Relaxed structures from a DFT study of the asymmetric 44.4° grain boundary (1 -11 5)/(-1 -1 1) (Σ21) in L12 Al3Sc

They can include metastable forms and reference structures, such as a clean host or a free molecule. Learned potentials proposed many of the starting structures, and made any amorphous part.

A form of the boundary (282 Al and 94 Sc atoms), relaxed in r2SCAN:
376
Lattice="10.0101 0 -0.0053 5.0051 20.2277 0.002 3.367 -0.6531 32.4776" pbc="T T T"
Sc 4.175 1.862 0.131
Al 9.174 1.852 0.143
Al 6.667 11.973 0.203
Al 11.679 11.973 0.197
Sc 2.515 5.574 0.44
Al 7.514 5.58 0.456
Al 10.004 15.685 0.547
Al 5.001 15.682 0.566
Al 5.839 9.29 0.847
Sc 10.854 9.298 0.82
Al 8.344 19.406 0.854
Al 13.34 19.397 0.862
Al 1.672 2.889 1.123
Al 6.67 2.885 1.146
Al 4.167 13.004 1.236
Sc 9.18 12.999 1.217
Al 5.008 6.613 1.483
Al 10.023 6.606 1.457
Sc 7.507 16.723 1.559
Al 12.501 16.711 1.585
Sc 0.834 0.203 1.848
Al 5.833 0.201 1.859
Al 3.342 10.321 1.889
Al 8.347 10.324 1.853
Sc 9.177 3.914 2.132
Al 4.167 3.921 2.153
Al 6.673 14.039 2.262
Al 11.684 14.037 2.274
Al 2.518 7.638 2.498
Sc 7.521 7.643 2.499
Al 10.01 17.749 2.586
Al 4.993 17.753 2.57
Al 3.337 1.247 2.837
Al 8.331 1.224 2.847
Sc 5.839 11.361 2.912
Al 10.864 11.352 2.904
Al 1.684 4.951 3.129
Al 6.669 4.953 3.152
Al 9.202 15.078 3.247
Sc 4.162 15.082 3.278
Al 10.055 8.667 3.481
Al 5.011 8.668 3.553
Al 7.492 18.784 3.572
Sc 12.496 18.758 3.586
Al 10.827 2.258 3.825
Sc 5.825 2.265 3.851
Al 8.346 12.381 3.939
Al 13.349 12.396 3.98
Al 9.18 5.956 4.12
Sc 4.167 5.974 4.182
Al 6.66 16.104 4.282
Al 11.677 16.077 4.435
Al 7.517 9.721 4.565
Sc 12.533 9.693 4.629
Al 10 19.822 4.581
Al 14.988 19.812 4.557
Al 8.319 3.289 4.819
Al 3.346 3.313 4.896
Al 5.795 13.421 4.991
Sc 10.848 13.383 4.959
Al 6.667 7.009 5.193
Al 11.702 6.991 5.165
Al 14.192 17.141 5.32
Sc 9.147 17.168 5.278
Sc 2.474 0.66 5.503
Al 7.484 0.609 5.551
Al 5.036 10.734 5.621
Al 10.036 10.724 5.61
Sc 10.835 4.312 5.761
Al 8.347 14.479 5.804
Al 5.836 4.363 5.857
Sc 9.237 7.991 6.04
Al 13.295 14.452 6.107
Al 4.194 7.985 6.23
Al 6.633 18.213 6.279
Al 11.629 18.093 6.43
Al 9.97 1.657 6.517
Al 4.941 1.645 6.594
Sc 7.498 11.77 6.68
Al 8.304 5.32 6.811
Al 12.533 11.791 6.767
Al 3.26 5.418 7.018
Sc 5.874 15.488 7.064
Al 6.748 9.07 7.209
Sc 14.146 19.242 7.333
Al 11.712 8.903 7.447
Al 9.136 19.312 7.372
Sc 7.46 2.654 7.513
Al 2.419 2.694 7.688
Sc 10.737 15.398 7.715
Al 10.156 12.536 7.812
Al 4.868 12.762 7.759
Al 10.876 6.321 7.856
Al 13.333 16.529 7.911
Sc 5.869 6.471 7.998
Al 8.216 16.832 8.02
Al 6.522 -0.008 8.089
Al 1.624 0.064 8.114
Al 9.273 9.955 8.11
Sc 4.257 9.935 8.22
Al 4.893 3.769 8.339
Al 9.921 3.843 8.314
Al 7.977 14.061 8.316
Al 8.518 7.378 8.549
Al 15.09 17.07 9.927
Sc 12.515 12.634 10.025
Al 5.034 14.284 9.999
Al 7.621 1.123 10.219
Sc 12.561 6.957 10.199
Al 12.309 9.788 10.213
Al 12.416 15.52 10.223
Al 10.006 17.008 10.227
Sc 12.534 18.41 10.217
Al 7.55 18.51 10.202
Al 15.069 19.891 10.229
Al 2.502 4.034 10.263
Sc 7.55 4.058 10.309
Sc 7.397 9.712 10.257
Al 9.943 11.242 10.344
Al 5.11 11.465 10.327
Al 9.985 14.099 10.256
Al 10.023 19.863 10.278
Al 10.053 5.554 10.386
Al 5.015 8.22 10.353
Al 10.014 8.421 10.447
Al 7.463 12.674 10.411
Sc 2.601 1.178 10.454
Al 5.18 2.372 10.485
Al 10.06 2.5 10.453
Al 4.972 5.426 10.497
Sc 7.519 15.638 10.467
Al 7.317 6.833 10.643
Sc 4.149 9.81 12.625
Al 11.667 11.237 12.606
Al 14.155 12.706 12.586
Al 11.698 14.094 12.603
Sc 14.19 15.597 12.558
Al 11.691 17.006 12.618
Al 14.189 18.449 12.623
Al 11.696 19.9 12.626
Sc 9.215 1.092 12.702
Al 6.721 2.55 12.73
Al 11.697 2.588 12.73
Al 9.189 3.994 12.719
Al 11.697 5.477 12.68
Al 4.155 6.901 12.705
Al 6.636 8.362 12.739
Al 11.684 8.35 12.675
Al 9.141 9.795 12.692
Al 6.671 11.224 12.689
Sc 9.171 12.699 12.705
Al 6.659 14.138 12.683
Al 9.218 15.579 12.68
Al 6.676 17.039 12.698
Sc 9.19 18.448 12.665
Al 6.698 19.893 12.682
Al 4.197 1.094 12.774
Sc 4.171 3.969 12.775
Al 6.67 5.389 12.804
Sc 9.167 6.893 12.8
Sc 10.851 9.794 15.043
Al 13.341 11.249 14.995
Sc 5.829 12.68 15.026
Al 10.862 12.68 15.011
Al 8.333 14.136 15.039
Al 13.351 14.13 14.982
Al 5.831 15.575 15.017
Sc 10.857 15.565 15.01
Al 8.343 17.012 15.039
Al 13.347 17.018 14.986
Al 10.858 18.455 15.028
Sc 15.85 18.467 15.017
Al 13.354 19.894 15.042
Sc 5.864 1.112 15.079
Al 10.863 1.124 15.081
Al 3.353 2.562 15.116
Al 8.36 2.559 15.09
Al 5.843 3.999 15.122
Sc 10.859 4.022 15.063
Al 3.348 5.457 15.1
Al 8.35 5.458 15.123
Sc 5.839 6.899 15.107
Al 10.859 6.904 15.087
Al 8.335 8.359 15.085
Al 13.355 8.355 15.058
Al 5.816 9.796 15.062
Al 8.337 11.238 15.054
Al 8.363 19.894 15.08
Al 5.011 -0.312 17.438
Al 10.002 -0.312 17.4
Al 10.022 2.57 17.441
Al 10.032 5.446 17.441
Al 10.028 8.344 17.426
Sc 7.514 9.788 17.437
Al 12.549 9.786 17.418
Al 5.01 11.227 17.422
Al 10.03 11.223 17.394
Al 7.506 12.678 17.393
Sc 12.526 12.683 17.372
Al 10.015 14.124 17.356
Al 15.017 14.125 17.379
Sc 7.506 15.56 17.416
Al 12.522 15.583 17.357
Al 10.005 17.023 17.39
Al 15.012 17.02 17.363
Al 7.502 18.458 17.399
Sc 12.5 18.47 17.4
Sc 2.515 1.115 17.462
Al 7.507 1.127 17.451
Al 5.018 2.564 17.493
Sc 7.508 4.017 17.47
Al 12.534 4.008 17.463
Al 5.014 5.453 17.498
Al 7.503 6.903 17.468
Sc 12.536 6.902 17.453
Al 5.024 8.333 17.484
Al 11.729 11.22 19.741
Sc 9.198 12.69 19.679
Al 11.695 14.193 19.676
Sc 14.194 15.613 19.704
Al 6.668 16.994 19.75
Al 11.644 17.032 19.749
Al 14.168 18.488 19.706
Al 11.667 -0.311 19.797
Sc 9.175 1.134 19.815
Al 11.689 2.543 19.782
Al 9.147 4.003 19.8
Al 11.706 5.444 19.797
Sc 9.194 6.883 19.775
Al 11.694 8.358 19.79
Al 9.224 9.787 19.788
Al 6.681 11.232 19.804
Al 14.21 12.681 19.774
Al 6.668 14.105 19.799
Al 9.176 15.588 19.761
Sc 9.15 18.491 19.778
Al 6.669 -0.318 19.853
Al 4.176 1.133 19.857
Al 6.674 2.576 19.862
Sc 4.175 3.985 19.922
Al 6.667 5.488 19.876
Al 4.21 6.876 19.893
Al 6.698 8.345 19.873
Sc 14.216 9.772 19.854
Al 11.048 12.749 21.837
Sc 10.846 3.944 22.013
Al 8.351 11.161 22.033
Al 13.393 14.156 21.982
Al 8.305 17.082 22.027
Al 13.185 17.21 21.994
Sc 15.764 18.404 22.026
Al 10.902 6.908 22.069
Al 8.421 8.34 22.135
Al 13.35 11.362 22.127
Al 8.312 14.028 22.093
Al 8.342 -0.281 22.201
Al 8.38 5.483 22.223
Al 13.255 8.117 22.153
Sc 10.968 9.87 22.222
Sc 10.815 15.524 22.171
Al 15.863 15.548 22.217
Al 3.296 -0.309 22.251
Al 10.815 1.072 22.278
Sc 5.831 1.172 22.263
Al 8.358 2.574 22.253
Al 5.949 4.062 22.257
Al 6.056 9.794 22.267
Sc 5.804 12.625 22.281
Al 10.744 18.46 22.26
Al 13.331 5.298 22.481
Sc 5.85 6.948 22.455
Al 3.275 2.512 22.553
Al 9.847 12.204 23.93
Al 13.472 15.813 24.14
Al 10.388 5.521 24.163
Al 8.444 15.739 24.166
Sc 14.108 9.647 24.26
Al 9.092 9.627 24.37
Al 16.741 19.518 24.366
Al 11.843 19.59 24.391
Al 10.149 2.75 24.46
Sc 12.496 13.111 24.482
Al 5.032 3.054 24.569
Al 7.489 13.261 24.624
Al 13.497 6.821 24.72
Al 8.209 7.046 24.667
Sc 7.628 4.184 24.765
Al 15.946 16.888 24.791
Al 6.653 10.679 25.033
Sc 10.905 16.928 24.967
Sc 4.219 0.34 25.146
Al 9.229 0.27 25.107
Al 11.617 10.512 25.27
Sc 12.491 4.094 25.416
Al 15.105 14.164 25.462
Al 5.832 7.791 25.713
Al 10.061 14.262 25.669
Sc 10.867 7.812 25.799
Al 13.424 17.937 25.886
Al 6.736 1.489 26.05
Al 8.395 17.925 25.962
Al 11.732 1.369 26.2
Al 14.171 11.598 26.249
Al 5.07 5.13 26.373
Sc 9.128 11.591 26.44
Al 12.529 15.219 26.622
Al 10.018 5.104 26.676
Sc 7.53 15.27 26.718
Al 13.329 8.848 26.859
Al 8.329 8.858 26.87
Al 10.881 18.974 26.929
Sc 15.891 18.922 26.977
Al 4.173 2.441 27.16
Sc 9.218 2.414 27.202
Al 6.663 12.591 27.314
Al 11.698 12.573 27.287
Sc 7.517 6.199 27.521
Al 12.57 6.161 27.488
Al 15.019 16.269 27.584
Al 10.046 16.293 27.66
Al 3.377 -0.23 27.923
Al 8.365 -0.24 27.898
Sc 5.832 9.889 27.851
Al 10.847 9.861 27.915
Al 6.688 3.505 28.045
Al 11.705 3.478 28.197
Sc 14.198 13.609 28.298
Al 9.185 13.626 28.36
Al 5.016 7.186 28.5
Al 10.019 7.202 28.541
Sc 12.54 17.317 28.629
Al 7.538 17.324 28.655
Sc 5.869 0.824 28.894
Al 10.873 0.798 28.908
Al 13.354 10.914 28.927
Al 8.31 10.915 28.998
Al 9.163 4.504 29.232
Sc 14.203 4.5 29.202
Al 11.696 14.629 29.328
Al 16.681 14.631 29.351
Al 7.501 8.23 29.576
Sc 12.526 8.221 29.568
Al 15.028 18.335 29.643
Al 10.034 18.358 29.632
Al 8.355 1.833 29.893
Al 13.372 1.829 29.91
Sc 10.844 11.939 29.98
Al 15.847 11.944 29.982
Al 6.681 5.545 30.206
Al 11.692 5.544 30.218
Sc 9.188 15.668 30.347
Al 14.198 15.661 30.327
Al 10.018 9.258 30.627
Al 15.023 9.261 30.591
Al 12.532 19.381 30.62
Sc 17.531 19.379 30.631
Al 5.864 2.871 30.895
Sc 10.858 2.859 30.921
Al 8.342 12.977 31.022
Al 13.357 12.969 30.997
Al 14.198 6.578 31.244
Sc 9.185 6.583 31.263
Al 11.695 16.697 31.333
Al 16.693 16.693 31.357
Al 5.025 0.185 31.617
Al 10.021 0.176 31.625
Al 12.526 10.292 31.632
Sc 7.511 10.284 31.659
Al 8.361 3.898 31.933
Al 13.364 3.9 31.914
Al 10.851 14.002 32.024
Sc 15.85 14.008 32.04
Al 6.686 7.609 32.282
Al 11.698 7.609 32.276
Al 9.191 17.73 32.337
Sc 14.19 17.72 32.349

A form of the boundary (285 Al and 95 Sc atoms), relaxed in r2SCAN:
380
Lattice="10.0101 0 -0.0065 5.0051 20.2277 0.0068 -3.5108 0.3219 32.8759" pbc="T T T"
Al 0 0 0
Al 5.005 0 0
Al 7.508 10.114 0
Al 5.845 13.818 0.287
Sc 10.852 13.822 0.282
Al 3.333 3.727 0.388
Al 8.333 3.725 0.393
Sc 9.188 17.537 0.622
Al 14.187 17.541 0.638
Al 6.667 7.436 0.726
Al 11.672 7.438 0.709
Sc 2.507 1.039 1.016
Al 7.506 1.037 1.037
Al 5.004 11.137 1.003
Al 10.012 11.142 0.987
Al 8.35 14.853 1.29
Al 13.349 14.851 1.297
Al 5.829 4.76 1.415
Sc 10.84 4.756 1.402
Al 6.685 18.571 1.644
Al 4.159 8.464 1.737
Sc 9.173 8.469 1.72
Al 11.684 18.575 1.666
Al 10.01 2.072 2.049
Sc 7.511 12.169 1.991
Al 12.514 12.164 2.001
Al 5.003 2.077 2.069
Sc 5.842 15.881 2.299
Al 10.848 15.886 2.311
Al 3.334 5.793 2.444
Al 8.332 5.791 2.441
Al 6.659 9.497 2.725
Al 11.68 9.493 2.738
Al 9.189 19.603 2.68
Sc 14.196 19.609 2.691
Al 5.005 13.191 2.993
Al 10.018 13.203 2.979
Al 2.51 3.108 3.085
Sc 7.495 3.111 3.098
Al 8.357 16.915 3.305
Al 13.353 16.919 3.327
Al 10.861 6.829 3.416
Sc 5.82 6.833 3.45
Al 1.703 0.411 3.676
Al 6.68 0.412 3.723
Sc 4.159 10.508 3.741
Al 9.161 10.523 3.716
Al 7.496 14.227 3.983
Sc 12.516 14.225 3.986
Al 9.999 4.131 4.123
Al 4.994 4.156 4.158
Al 5.856 17.923 4.314
Al 8.316 7.844 4.449
Sc 10.852 17.939 4.352
Al 3.325 7.833 4.594
Al 6.646 11.56 4.715
Al 11.682 11.56 4.729
Sc 4.186 1.454 4.771
Al 9.18 1.465 4.763
Al 5.006 15.246 4.986
Al 10.031 15.257 5.011
Sc 2.486 5.145 5.137
Al 7.446 5.175 5.174
Sc 10.807 8.911 5.437
Al 8.378 18.966 5.355
Al 13.346 18.989 5.389
Al 5.835 8.892 5.491
Sc 9.163 12.608 5.637
Al 4.164 12.585 5.714
Al 1.676 2.482 5.785
Al 6.692 2.482 5.806
Al 9.987 6.23 5.979
Sc 7.524 16.275 5.968
Al 12.53 16.315 6.012
Al 4.927 6.214 6.292
Sc 5.909 19.955 6.256
Al 8.28 9.95 6.415
Al 10.848 19.962 6.407
Al 3.287 9.86 6.585
Al 6.66 13.618 6.688
Al 11.653 13.623 6.707
Sc 9.147 3.528 6.875
Al 4.17 3.558 6.933
Al 4.979 17.293 6.986
Al 10.006 17.275 7.058
Sc 7.512 7.246 7.247
Al 8.416 0.823 7.406
Al 3.324 0.785 7.492
Sc 5.804 10.984 7.512
Al 10.85 11.042 7.493
Sc 4.17 14.642 7.687
Al 9.184 14.519 7.775
Sc 2.339 7.199 7.901
Al 1.794 4.303 8.004
Al 6.504 4.524 7.956
Al 4.953 8.29 8.098
Al 7.549 18.31 8.078
Al 9.812 8.639 8.216
Sc 12.524 18.448 8.19
Al 0.905 1.702 8.326
Al 8.354 11.947 8.283
Al 3.186 12.004 8.264
Sc 5.891 1.696 8.401
Al 9.632 5.847 8.495
Al 11.653 15.706 8.514
Al 6.61 15.799 8.527
Al 5.183 19.322 8.807
Al 9.797 19.275 9.024
Sc 9.122 16.445 9.874
Al 6.675 8.876 10.132
Sc 4.092 4.398 10.215
Al 6.611 6.082 10.191
Al 3.917 1.45 10.441
Sc 8.976 1.529 10.446
Al 1.581 5.897 10.444
Al 3.996 7.316 10.415
Al 1.586 8.82 10.42
Sc 4.113 10.217 10.41
Al 9.133 10.309 10.428
Al 6.631 11.721 10.404
Al 11.598 11.694 10.447
Al 4.156 13.174 10.435
Al 1.535 3.028 10.533
Al 6.694 3.261 10.528
Sc 4.079 16.094 10.503
Al 9.053 4.475 10.586
Sc 9.113 7.432 10.649
Sc 9.137 13.233 10.635
Al 6.587 17.638 10.619
Al 11.557 20.293 10.642
Al 1.585 0.227 10.703
Al 11.675 14.446 10.727
Al 6.609 14.596 10.701
Al 11.543 17.538 10.731
Al 3.827 18.886 10.839
Al 3.246 0.133 12.844
Al 3.242 3.03 12.8
Al 5.717 4.524 12.772
Al 3.271 5.909 12.799
Sc 5.762 7.413 12.762
Al 3.263 8.819 12.813
Al 5.757 10.266 12.822
Al 3.252 11.716 12.821
Al 8.246 17.513 12.774
Al 0.693 1.609 12.901
Sc 5.727 1.644 12.861
Al 8.256 3.045 12.877
Sc 0.75 4.511 12.887
Al 8.239 5.948 12.863
Al 0.791 7.395 12.871
Al 8.253 8.858 12.887
Sc 10.77 10.269 12.862
Al 8.259 11.713 12.879
Sc 5.763 13.14 12.905
Al 3.266 14.6 12.925
Al 8.248 14.674 12.906
Al 5.722 16.052 12.928
Al 10.673 18.942 12.889
Al 8.203 0.196 12.952
Al 10.74 13.147 12.972
Sc 10.74 16.019 12.977
Al 3.22 17.431 13.009
Sc 5.679 18.947 13.012
Al 4.906 0.184 15.242
Al 7.391 1.625 15.239
Al -0.095 3.071 15.24
Al 4.892 3.078 15.195
Al 2.423 4.505 15.21
Sc 7.402 4.512 15.198
Al -0.098 5.965 15.227
Al 4.911 5.958 15.191
Sc 2.421 7.391 15.209
Al 7.4 7.4 15.215
Al 4.912 8.836 15.209
Al 9.916 8.842 15.241
Al 2.419 10.277 15.242
Sc 7.408 10.285 15.237
Al -0.106 0.185 15.28
Sc 2.401 1.619 15.259
Al 4.915 11.714 15.259
Al 9.918 11.714 15.278
Sc 2.416 13.153 15.266
Al 7.415 13.171 15.283
Al 4.916 14.603 15.298
Al 9.906 14.608 15.303
Al 2.396 16.039 15.316
Sc 7.406 16.064 15.284
Al 4.908 17.496 15.328
Al 9.903 17.502 15.269
Al 7.409 18.948 15.263
Sc 12.412 18.946 15.287
Al 6.575 3.07 17.546
Sc -0.929 1.62 17.586
Al 4.074 1.618 17.61
Al 1.58 3.064 17.604
Sc 4.077 4.502 17.589
Al 9.087 4.527 17.557
Al 1.577 5.958 17.57
Al 6.567 5.963 17.575
Al 4.068 7.395 17.59
Sc 9.067 7.413 17.607
Al 1.565 8.852 17.596
Al 6.568 8.852 17.615
Sc 4.075 10.281 17.636
Al 9.064 10.289 17.631
Al 1.567 11.724 17.632
Al 11.581 14.601 17.647
Al 11.579 17.495 17.633
Al 4.092 18.941 17.635
Sc 9.082 18.947 17.615
Al 6.577 20.382 17.632
Al 11.589 20.381 17.594
Al 6.571 11.73 17.664
Al 4.083 13.166 17.658
Sc 9.062 13.175 17.665
Al 6.572 14.608 17.682
Sc 4.081 16.054 17.675
Al 9.06 16.061 17.663
Al 6.591 17.488 17.678
Sc 5.804 1.619 19.861
Al 8.263 3.135 19.864
Sc 0.743 4.547 19.897
Al 5.761 4.514 19.945
Al 8.217 5.966 19.949
Al 0.743 7.42 19.902
Al 3.28 20.37 19.922
Al 3.232 0.205 20.022
Al 0.81 1.624 19.985
Al 3.235 5.892 19.968
Sc 5.72 7.426 19.968
Al 3.224 8.853 19.995
Sc 0.713 10.297 20.011
Al 3.23 11.708 19.987
Al 10.692 13.171 20.003
Al 3.244 14.618 20.011
Sc 10.734 16.055 19.986
Al 3.227 17.521 19.997
Sc 5.756 18.922 20.012
Al 10.79 18.957 19.972
Al 3.237 3.053 20.1
Al 8.231 8.85 20.053
Al 5.726 10.3 20.051
Al 8.22 11.747 20.06
Sc 5.721 13.153 20.111
Al 8.212 14.657 20.075
Al 5.766 16.042 20.101
Al 8.241 17.536 20.073
Al 7.656 1.68 22.035
Al -0.06 3.029 22.142
Al -0.192 6.12 22.147
Al -0.074 0.273 22.231
Al 4.875 5.97 22.173
Sc 2.346 7.333 22.239
Sc 2.37 13.134 22.224
Al 9.898 20.339 22.17
Al 4.896 2.928 22.254
Al 2.43 16.091 22.288
Al 4.789 17.305 22.346
Al 9.948 17.538 22.34
Sc 7.404 4.472 22.37
Al 7.327 7.392 22.438
Al -0.115 8.872 22.427
Al 2.35 10.257 22.446
Al 9.902 14.669 22.429
Sc 2.507 19.037 22.427
Al 7.567 19.116 22.432
Al 4.852 8.845 22.469
Sc 7.37 10.349 22.463
Al 9.897 11.746 22.454
Al 7.487 13.25 22.459
Al 4.808 11.69 22.742
Al 4.872 14.484 22.682
Sc 7.391 16.168 22.659
Sc 2.361 4.121 23
Al 1.686 1.291 23.849
Al 6.3 1.244 24.066
Al 4.873 4.767 24.346
Al -0.17 4.86 24.36
Al 1.851 14.719 24.378
Sc 5.592 18.87 24.472
Al 10.578 18.864 24.547
Al 3.129 8.619 24.59
Al 8.297 8.562 24.61
Sc -1.041 2.118 24.684
Al 1.671 11.927 24.657
Al 3.934 2.256 24.796
Al 6.53 12.276 24.775
Al 4.979 16.042 24.917
Al 9.689 16.263 24.87
Sc 9.144 13.367 24.973
Al 2.299 6.047 25.098
Sc 7.313 5.924 25.187
Al 0.633 9.524 25.381
Sc 5.679 9.582 25.362
Al 8.159 19.781 25.381
Al 3.067 19.743 25.468
Sc 3.971 13.32 25.626
Al 1.477 3.291 25.815
Al 6.504 3.273 25.888
Al 7.313 17.008 25.94
Sc 2.336 17.038 25.998
Al -0.17 6.944 26.166
Al 4.823 6.948 26.186
Al 8.196 10.706 26.289
Al 0.635 0.604 26.467
Al 3.203 10.616 26.458
Sc 5.574 0.611 26.618
Al 6.556 14.352 26.581
Al -1.047 4.251 26.862
Sc 3.959 4.291 26.905
Al 1.496 14.336 26.895
Al 4.791 18.084 27.068
Al 9.807 18.084 27.088
Sc 2.32 7.958 27.237
Al 7.319 7.981 27.159
Sc 0.676 11.655 27.437
Al 5.648 11.675 27.382
Al -1.863 1.577 27.484
Al 3.105 1.6 27.519
Al 4.037 15.391 27.699
Sc 8.997 15.421 27.736
Al 1.452 5.309 27.862
Al 6.477 5.32 27.887
Al -0.199 9.006 28.144
Al 2.303 19.101 28.111
Sc 7.297 19.112 28.103
Al 4.837 9.006 28.158
Al 8.158 12.733 28.28
Al 3.167 12.722 28.425
Sc 0.631 2.627 28.521
Al 5.627 2.643 28.56
Al 6.489 16.41 28.716
Al 1.484 16.435 28.75
Sc -1.033 6.341 28.887
Al 3.987 6.34 28.891
Sc 7.324 10.058 29.132
Al 2.322 10.043 29.158
Al 4.803 20.154 29.151
Al 9.78 20.155 29.198
Sc 5.663 13.733 29.423
Al -1.87 3.647 29.546
Al 0.622 13.737 29.457
Al 3.126 3.651 29.568
Sc 3.988 17.455 29.776
Al 8.973 17.458 29.789
Al 1.465 7.363 29.894
Al 6.478 7.375 29.88
Al -0.197 11.073 30.136
Al 4.824 11.069 30.149
Sc -2.713 0.957 30.182
Al 2.294 0.963 30.193
Al 3.151 14.775 30.433
Al 8.149 14.773 30.429
Al 0.635 4.68 30.563
Sc 5.641 4.686 30.574
Al 1.473 18.494 30.825
Al 6.48 18.489 30.805
Al -1.031 8.402 30.873
Sc 3.972 8.397 30.882
Al 7.324 12.102 31.137
Al -0.201 1.991 31.207
Al 4.798 1.995 31.23
Sc 2.31 12.097 31.153
Sc 0.643 15.81 31.471
Al 5.654 15.806 31.458
Al -1.866 5.715 31.576
Al 3.133 5.713 31.583
Al 3.977 19.529 31.836
Al 1.471 9.424 31.887
Al 6.479 9.429 31.87
Sc 8.976 19.527 31.857
Al 4.816 13.13 32.147
Al -2.704 3.025 32.235
Al -0.189 13.128 32.164
Sc 2.295 3.029 32.252
Al 3.15 16.841 32.48
Al 8.15 16.839 32.486
Sc 0.631 6.744 32.591
Al 5.638 6.748 32.586
Sc -1.008 10.436 32.876
